Relaxed structures from a DFT study of an adatom of O on free-standing monolayer MoSi2N4

They can include metastable forms and reference structures, such as a clean host or a free molecule. Learned potentials proposed many of the starting structures, and made any amorphous part.

A slab (Mo36N144OSi72, charge -1, net moment 1 μB), relaxed in rev-vdW-DF2:
253
Lattice="17.4158 0 0 -8.7079 15.0825 0 0 0 23" pbc="T T F"
N 1.45 0.837 6.836
N 4.353 0.838 6.836
N 7.257 0.838 6.834
N 10.16 0.838 6.836
N 13.063 0.837 6.836
N 15.965 0.844 6.815
N 0 3.353 6.834
N 2.902 3.351 6.836
N 5.805 3.352 6.834
N 8.708 3.352 6.834
N 11.611 3.351 6.836
N 14.513 3.353 6.834
N -1.451 5.866 6.832
N 1.452 5.865 6.834
N 4.354 5.865 6.834
N 7.257 5.866 6.833
N 10.159 5.865 6.834
N 13.062 5.865 6.834
N -2.903 8.379 6.832
N 0 8.379 6.832
N 2.903 8.379 6.834
N 5.806 8.38 6.836
N 8.707 8.38 6.836
N 11.61 8.379 6.834
N -4.353 10.892 6.832
N -1.451 10.893 6.832
N 1.451 10.892 6.832
N 4.353 10.892 6.834
N 7.257 10.894 6.836
N 10.16 10.892 6.834
N -5.804 13.406 6.834
N -2.903 13.407 6.834
N 0 13.407 6.834
N 2.901 13.406 6.834
N 5.8 13.404 6.815
N 8.714 13.403 6.815
Si -0.002 1.676 7.343
Si 2.9 1.674 7.346
Si 5.805 1.676 7.342
Si 8.709 1.676 7.342
Si 11.613 1.674 7.346
Si 14.516 1.676 7.343
Si -1.451 4.19 7.343
Si 1.451 4.189 7.344
Si 4.354 4.189 7.342
Si 7.257 4.19 7.341
Si 10.16 4.189 7.342
Si 13.063 4.189 7.344
Si -2.902 6.703 7.341
Si 0 6.703 7.341
Si 2.903 6.703 7.342
Si 5.806 6.704 7.342
Si 8.708 6.704 7.342
Si 11.611 6.703 7.342
Si -4.354 9.217 7.341
Si -1.451 9.217 7.34
Si 1.451 9.217 7.341
Si 4.354 9.218 7.343
Si 7.257 9.22 7.346
Si 10.159 9.218 7.344
Si -5.805 11.731 7.343
Si -2.902 11.731 7.341
Si 0 11.731 7.341
Si 2.902 11.731 7.343
Si 5.804 11.733 7.343
Si 8.709 11.733 7.343
Si -7.258 14.243 7.343
Si -4.355 14.244 7.344
Si -1.451 14.245 7.342
Si 1.452 14.244 7.344
Si 4.355 14.243 7.343
Si 7.257 14.245 7.307
N 7.257 14.245 9.036
N -0.005 1.681 9.083
N 2.898 1.673 9.086
N 5.804 1.676 9.082
N 8.709 1.676 9.082
N 11.615 1.673 9.086
N 14.518 1.681 9.083
N -1.451 4.193 9.082
N 1.45 4.19 9.084
N 4.353 4.189 9.082
N 7.257 4.19 9.082
N 10.16 4.189 9.082
N 13.063 4.19 9.084
N -2.902 6.705 9.081
N 0 6.705 9.081
N 2.902 6.704 9.082
N 5.806 6.704 9.082
N 8.707 6.704 9.082
N 11.611 6.704 9.082
N -4.352 9.217 9.081
N -1.451 9.217 9.081
N 1.45 9.216 9.081
N 4.353 9.218 9.084
N 7.257 9.223 9.086
N 10.16 9.218 9.084
N -5.802 11.729 9.082
N -2.901 11.73 9.081
N -0.001 11.73 9.081
N 2.899 11.729 9.082
N 5.799 11.732 9.083
N 8.714 11.732 9.083
N -7.255 14.238 9.083
N -4.355 14.243 9.084
N -1.451 14.244 9.082
N 1.452 14.243 9.084
N 4.352 14.238 9.083
Mo 5.805 -0.001 10.327
Mo 8.708 -0.001 10.327
Mo -1.451 2.518 10.331
Mo 1.444 2.514 10.331
Mo 4.35 2.512 10.328
Mo 7.257 2.513 10.327
Mo 10.163 2.512 10.328
Mo 13.069 2.514 10.331
Mo -2.902 5.03 10.327
Mo -0.001 5.03 10.327
Mo 2.902 5.028 10.327
Mo 5.805 5.028 10.327
Mo 8.708 5.028 10.327
Mo 11.611 5.028 10.327
Mo -4.353 7.542 10.327
Mo -1.451 7.542 10.327
Mo 1.45 7.542 10.327
Mo 4.353 7.542 10.327
Mo 7.257 7.546 10.328
Mo 10.16 7.542 10.327
Mo -5.803 10.054 10.328
Mo -2.902 10.054 10.327
Mo -0.001 10.054 10.327
Mo 2.9 10.054 10.327
Mo 5.802 10.061 10.331
Mo 8.711 10.061 10.331
Mo -7.253 12.567 10.331
Mo -4.352 12.567 10.328
Mo -1.451 12.568 10.327
Mo 1.45 12.567 10.327
Mo 4.35 12.567 10.331
Mo 7.257 12.59 10.321
Mo -5.809 15.077 10.331
Mo 2.906 15.077 10.331
Mo 5.824 15.072 10.321
Mo 8.689 15.072 10.321
N 7.257 14.245 11.45
N -0.012 1.673 11.576
N 2.898 1.673 11.573
N 5.804 1.675 11.572
N 8.709 1.675 11.572
N 11.615 1.673 11.573
N 14.525 1.673 11.576
N -1.451 4.195 11.571
N 1.451 4.192 11.57
N 4.353 4.189 11.572
N 7.257 4.19 11.572
N 10.16 4.189 11.572
N 13.062 4.192 11.57
N -2.902 6.705 11.573
N 0 6.705 11.573
N 2.903 6.703 11.572
N 5.805 6.704 11.572
N 8.708 6.704 11.572
N 11.611 6.703 11.572
N -4.352 9.217 11.573
N -1.451 9.217 11.573
N 1.45 9.216 11.573
N 4.352 9.216 11.569
N 7.257 9.223 11.572
N 10.161 9.216 11.57
N -5.8 11.728 11.572
N -2.901 11.73 11.573
N -0.001 11.73 11.573
N 2.898 11.728 11.571
N 5.802 11.743 11.576
N 8.711 11.743 11.576
N -7.266 14.236 11.576
N -4.352 14.244 11.57
N -1.451 14.244 11.572
N 1.449 14.244 11.57
N 4.363 14.236 11.576
Si -0.035 1.633 13.336
Si 14.548 1.633 13.336
Si 2.887 1.667 13.32
Si 5.801 1.674 13.316
Si 8.712 1.674 13.316
Si 11.626 1.667 13.32
Si -1.451 4.176 13.321
Si 1.443 4.179 13.316
Si 4.35 4.187 13.316
Si 7.257 4.19 13.316
Si 10.163 4.187 13.316
Si 13.07 4.179 13.316
Si -2.902 6.7 13.318
Si -0.001 6.7 13.318
Si 2.902 6.704 13.316
Si 5.805 6.708 13.316
Si 8.708 6.708 13.316
Si 11.611 6.704 13.316
Si -4.357 9.22 13.318
Si -1.451 9.217 13.318
Si 1.454 9.22 13.318
Si 4.359 9.229 13.316
Si 7.257 9.235 13.32
Si 10.154 9.229 13.316
Si -5.817 11.738 13.321
Si -2.906 11.732 13.318
Si 0.003 11.732 13.318
Si 2.914 11.738 13.321
Si 5.825 11.782 13.335
Si 8.688 11.783 13.335
Si -7.311 14.237 13.336
Si -4.367 14.243 13.316
Si -1.451 14.244 13.316
Si 1.464 14.243 13.316
Si 4.409 14.237 13.336
N 1.445 0.835 13.817
N 4.35 0.838 13.815
N 7.257 0.839 13.817
N 10.163 0.838 13.815
N 13.068 0.835 13.817
N 0 3.342 13.805
N 2.901 3.349 13.815
N 11.612 3.349 13.815
N 14.513 3.342 13.805
N 5.805 3.351 13.817
N 8.708 3.351 13.817
N -1.451 5.862 13.818
N 1.452 5.862 13.816
N 4.355 5.865 13.817
N 7.257 5.866 13.817
N 10.159 5.865 13.817
N 13.061 5.862 13.816
N -2.904 8.379 13.819
N 0.001 8.379 13.818
N 2.906 8.381 13.816
N 5.807 8.382 13.815
N 8.706 8.382 13.815
N 11.607 8.38 13.816
N -4.357 10.895 13.818
N -1.451 10.894 13.818
N 1.454 10.895 13.818
N 4.362 10.898 13.805
N 7.257 10.9 13.817
N 10.151 10.898 13.805
N -5.814 13.412 13.805
N -2.905 13.409 13.816
N 0.003 13.409 13.816
N 2.911 13.412 13.805
N 15.964 0.835 13.883
N 5.808 13.408 13.883
N 8.705 13.409 13.883
Si 7.256 14.245 14.645
O 7.256 14.245 16.185

A slab (Mo36N144OSi72, charge -2), relaxed in rev-vdW-DF2:
253
Lattice="17.4158 0 0 -8.7079 15.0825 0 0 0 23" pbc="T T F"
N 1.451 0.838 6.83
N 4.353 0.838 6.831
N 7.257 0.838 6.83
N 10.16 0.838 6.831
N 13.062 0.838 6.83
N 15.964 0.844 6.808
N 0 3.353 6.828
N 2.902 3.351 6.831
N 5.805 3.352 6.83
N 8.708 3.352 6.83
N 11.611 3.351 6.831
N 14.513 3.353 6.828
N -1.451 5.866 6.829
N 1.451 5.865 6.83
N 4.354 5.865 6.83
N 7.257 5.866 6.83
N 10.159 5.865 6.83
N 13.062 5.866 6.83
N -2.903 8.379 6.829
N 0 8.379 6.829
N 2.902 8.379 6.83
N 5.806 8.38 6.831
N 8.708 8.38 6.831
N 11.611 8.379 6.83
N -4.353 10.893 6.829
N -1.451 10.893 6.829
N 1.451 10.893 6.829
N 4.353 10.892 6.828
N 7.257 10.893 6.83
N 10.161 10.892 6.828
N -5.804 13.406 6.828
N -2.902 13.407 6.83
N 0 13.407 6.83
N 2.901 13.406 6.828
N 5.8 13.403 6.808
N 8.714 13.403 6.808
Si -0.003 1.674 7.349
Si 2.899 1.674 7.349
Si 5.804 1.675 7.345
Si 8.709 1.675 7.345
Si 11.614 1.674 7.349
Si 14.516 1.674 7.349
Si -1.451 4.188 7.346
Si 1.449 4.188 7.346
Si 4.352 4.189 7.345
Si 7.256 4.19 7.344
Si 10.161 4.189 7.345
Si 13.064 4.188 7.346
Si -2.902 6.703 7.344
Si 0 6.703 7.344
Si 2.902 6.704 7.344
Si 5.805 6.705 7.345
Si 8.708 6.705 7.345
Si 11.611 6.704 7.345
Si -4.354 9.218 7.344
Si -1.451 9.217 7.344
Si 1.452 9.218 7.344
Si 4.354 9.22 7.346
Si 7.257 9.221 7.349
Si 10.159 9.22 7.346
Si -5.807 11.732 7.346
Si -2.903 11.731 7.344
Si 0.001 11.731 7.344
Si 2.904 11.732 7.346
Si 5.805 11.734 7.349
Si 8.708 11.734 7.349
Si -7.259 14.243 7.349
Si -4.356 14.243 7.346
Si -1.451 14.244 7.345
Si 1.454 14.243 7.346
Si 4.357 14.243 7.349
Si 7.257 14.245 7.311
N 7.257 14.245 9.035
N -0.005 1.676 9.082
N 2.9 1.674 9.085
N 5.804 1.675 9.083
N 8.709 1.675 9.083
N 11.613 1.674 9.085
N 14.518 1.676 9.082
N -1.451 4.19 9.083
N 1.449 4.188 9.083
N 4.353 4.189 9.083
N 7.256 4.19 9.082
N 10.16 4.189 9.083
N 13.064 4.188 9.083
N -2.902 6.704 9.082
N -0.001 6.704 9.082
N 2.902 6.704 9.082
N 5.805 6.705 9.083
N 8.708 6.705 9.083
N 11.612 6.704 9.082
N -4.353 9.217 9.082
N -1.451 9.217 9.082
N 1.45 9.217 9.082
N 4.354 9.219 9.083
N 7.257 9.22 9.085
N 10.159 9.219 9.083
N -5.805 11.731 9.083
N -2.902 11.73 9.082
N 0 11.73 9.082
N 2.902 11.731 9.083
N 5.802 11.735 9.082
N 8.711 11.735 9.082
N -7.259 14.24 9.082
N -4.356 14.243 9.083
N -1.451 14.243 9.082
N 1.453 14.243 9.083
N 4.356 14.24 9.082
Mo 1.446 2.509 10.332
Mo 4.351 2.512 10.329
Mo 7.256 2.513 10.328
Mo 10.163 2.512 10.329
Mo 13.067 2.509 10.332
Mo 15.965 2.51 10.333
Mo -2.902 5.027 10.329
Mo -0.001 5.027 10.329
Mo 2.9 5.027 10.328
Mo 5.804 5.028 10.328
Mo 8.709 5.028 10.328
Mo 11.613 5.027 10.328
Mo -4.353 7.542 10.329
Mo -1.451 7.541 10.329
Mo 1.451 7.542 10.329
Mo 4.353 7.544 10.328
Mo 7.257 7.545 10.329
Mo 10.16 7.544 10.328
Mo -5.805 10.056 10.329
Mo -2.902 10.055 10.329
Mo 0 10.055 10.329
Mo 2.903 10.056 10.329
Mo 5.806 10.062 10.332
Mo 8.707 10.062 10.332
Mo -4.355 12.568 10.329
Mo -1.451 12.568 10.329
Mo 1.453 12.568 10.329
Mo 4.357 12.571 10.334
Mo 7.257 12.601 10.321
Mo 10.156 12.571 10.334
Mo -5.812 15.08 10.332
Mo -2.904 15.081 10.328
Mo 0.002 15.081 10.328
Mo 2.909 15.08 10.332
Mo 5.834 15.066 10.321
Mo 8.68 15.066 10.32
N 7.257 14.245 11.492
N -0.012 1.664 11.584
N 2.899 1.674 11.575
N 5.805 1.675 11.573
N 8.708 1.675 11.573
N 11.614 1.674 11.575
N 14.526 1.664 11.584
N -1.451 4.192 11.575
N 1.451 4.19 11.574
N 4.353 4.189 11.573
N 7.256 4.19 11.573
N 10.16 4.189 11.573
N 13.062 4.19 11.574
N -2.902 6.704 11.575
N 0 6.704 11.575
N 2.902 6.704 11.574
N 5.805 6.704 11.573
N 8.708 6.704 11.573
N 11.611 6.704 11.574
N -4.353 9.217 11.575
N -1.451 9.217 11.575
N 1.451 9.217 11.575
N 4.353 9.217 11.574
N 7.257 9.221 11.575
N 10.16 9.217 11.574
N -5.803 11.73 11.575
N -2.902 11.73 11.575
N -0.001 11.73 11.575
N 2.901 11.73 11.575
N 5.809 11.748 11.584
N 8.704 11.747 11.584
N -7.273 14.24 11.584
N -4.354 14.244 11.574
N -1.451 14.244 11.574
N 1.451 14.244 11.574
N 4.37 14.239 11.584
Si -0.037 1.63 13.336
Si 14.55 1.63 13.335
Si 2.885 1.665 13.32
Si 5.8 1.673 13.316
Si 8.713 1.673 13.316
Si 11.628 1.666 13.32
Si -1.451 4.174 13.322
Si 1.441 4.178 13.317
Si 4.349 4.187 13.316
Si 7.256 4.19 13.315
Si 10.165 4.187 13.316
Si 13.072 4.178 13.317
Si -2.902 6.699 13.318
Si -0.001 6.699 13.318
Si 2.901 6.704 13.316
Si 5.805 6.709 13.316
Si 8.708 6.709 13.316
Si 11.612 6.704 13.316
Si -4.357 9.22 13.318
Si -1.451 9.217 13.317
Si 1.455 9.22 13.318
Si 4.359 9.232 13.317
Si 7.257 9.238 13.32
Si 10.154 9.232 13.317
Si -5.819 11.739 13.322
Si -2.907 11.732 13.318
Si 0.004 11.732 13.318
Si 2.916 11.739 13.322
Si 5.827 11.785 13.336
Si 8.686 11.785 13.336
Si -7.315 14.236 13.336
Si -4.369 14.242 13.317
Si -1.451 14.243 13.316
Si 1.467 14.242 13.317
Si 4.412 14.236 13.336
N 1.446 0.835 13.827
N 4.351 0.838 13.821
N 7.256 0.838 13.822
N 10.162 0.838 13.821
N 13.067 0.835 13.827
N 0 3.343 13.814
N 2.901 3.349 13.821
N 11.612 3.349 13.821
N 14.513 3.343 13.815
N 5.805 3.351 13.822
N 8.708 3.351 13.822
N -1.451 5.863 13.824
N 1.452 5.863 13.822
N 4.354 5.865 13.822
N 7.257 5.866 13.822
N 10.159 5.865 13.822
N 13.061 5.863 13.822
N -2.903 8.379 13.824
N 0.001 8.379 13.824
N 2.905 8.38 13.822
N 5.807 8.382 13.821
N 8.706 8.382 13.821
N 11.608 8.38 13.822
N -4.356 10.894 13.824
N -1.451 10.894 13.824
N 1.454 10.894 13.824
N 4.361 10.897 13.815
N 7.257 10.899 13.827
N 10.152 10.897 13.815
N -5.812 13.411 13.815
N -2.905 13.408 13.822
N 0.002 13.408 13.822
N 2.91 13.411 13.815
N 15.964 0.843 13.907
N 5.801 13.404 13.908
N 8.712 13.404 13.908
Si 7.257 14.245 14.645
O 7.259 14.246 16.192
